Relaxed surfaces of SrGa2O4 (Pnma)

Miller indices refer to the conventional cell with roughly a = 9.3 Å, b = 3.0 Å, c = 10.8 Å. A slab's termination, or an adsorbate's site, needn't be the most stable one. Unless it was free, the lattice is the bulk crystal's, which may come from another functional.

A (110) slab (32 Ga, 64 O and 16 Sr atoms), relaxed in r2SCAN:
112
Lattice="9.8692 0 0 0 10.826 0 0 0 27.1908" pbc="T T F"
O 7.992 1.37 7.243
Sr 7.572 9.799 7.442
Sr 7.265 3.56 7.99
O 4.247 5.645 8.139
O 9.05 5.158 8.162
O 9.73 8.523 8.362
Ga 9.27 1.193 8.503
O 7.139 7.461 8.537
O 5.007 2.947 8.589
Ga 8.935 6.912 8.647
O 5.493 10.236 8.637
O 0.967 0.318 8.703
Sr 2.261 6.787 8.845
Ga 5.564 6.593 8.953
Ga 5.299 1.218 9.08
O 1.9 4.189 9.231
Ga 3.92 4.292 9.616
O 9.173 2.631 9.694
O 8.405 10.711 9.655
Ga 0.075 4.46 9.788
Ga 0.417 9.74 9.907
O 3.758 0.713 9.981
O 4.72 7.87 10.031
Ga 3.961 9.651 9.953
O 0.167 6.441 10.178
Sr 1.812 1.957 10.323
O 5.732 5.334 10.301
O 2.203 8.997 10.286
Sr 6.884 9.153 10.627
O 6.361 1.467 10.704
O 3.222 5.672 11.048
O 8.567 4.741 11.221
Ga 8.315 1.055 11.265
O 3.958 3.104 11.321
O 9.293 8.526 11.493
O 0.238 0.216 11.605
Ga 8.634 6.648 11.584
Ga 4.666 1.207 11.709
Ga 4.871 6.496 11.712
O 4.804 9.992 11.705
Sr 6.453 3.717 11.877
Sr 1.633 7.16 12.116
O 1.161 3.785 12.151
O 6.887 7.101 12.24
O 3.031 0.755 12.644
Ga 3.023 4.319 12.591
O 7.649 10.616 12.601
O 8.433 2.316 12.753
Ga 3.286 9.625 12.836
Ga 9.358 4.248 12.943
O 3.977 7.753 12.944
Ga 9.411 9.732 13.02
O 4.765 5.189 13.169
O 9.414 6.218 13.241
O 5.518 1.608 13.544
Sr 0.979 1.695 13.464
O 1.569 9.218 13.647
Sr 6.109 9.131 13.726
O 7.543 4.608 13.95
O 2.322 5.637 14.022
Ga 7.545 1.094 14.171
O 3.11 3.073 14.247
Ga 7.599 6.578 14.248
Ga 3.802 1.201 14.354
O 8.524 8.51 14.438
O 4.056 10.071 14.546
O 9.307 0.21 14.59
Ga 4.065 6.507 14.6
O 0.201 3.725 14.95
O 5.926 7.041 15.04
Sr 5.455 3.666 15.075
Sr 0.635 7.109 15.314
O 2.283 0.834 15.485
Ga 2.217 4.33 15.479
Ga 2.421 9.619 15.481
Ga 8.322 4.178 15.607
O 6.85 10.61 15.586
O 7.664 2.3 15.698
O 3.129 7.722 15.87
Ga 8.642 9.771 15.926
O 8.389 6.085 15.969
O 3.865 5.154 16.143
O 0.727 9.359 16.487
Sr 0.204 1.673 16.564
O 4.884 1.829 16.905
O 1.355 5.492 16.89
Sr 5.276 8.868 16.868
O 6.92 4.385 17.013
Ga 3.126 1.175 17.237
O 2.367 2.955 17.16
O 3.329 10.113 17.21
Ga 6.67 1.086 17.283
Ga 7.013 6.366 17.403
O 8.552 0.115 17.536
O 7.784 8.195 17.497
Ga 3.167 6.534 17.574
O 5.187 6.637 17.96
Ga 1.788 9.608 18.11
Ga 1.523 4.233 18.237
Sr 4.827 4.039 18.346
Ga 8.021 3.914 18.543
O 6.12 10.508 18.488
O 1.595 0.59 18.554
O 2.08 7.879 18.602
O 9.817 3.365 18.654
Ga 7.687 9.633 18.688
O 7.227 2.303 18.828
O 7.907 5.668 19.028
O 2.84 5.181 19.052
Sr 9.691 7.266 19.201
Sr 9.385 1.027 19.749
O 8.965 9.456 19.947
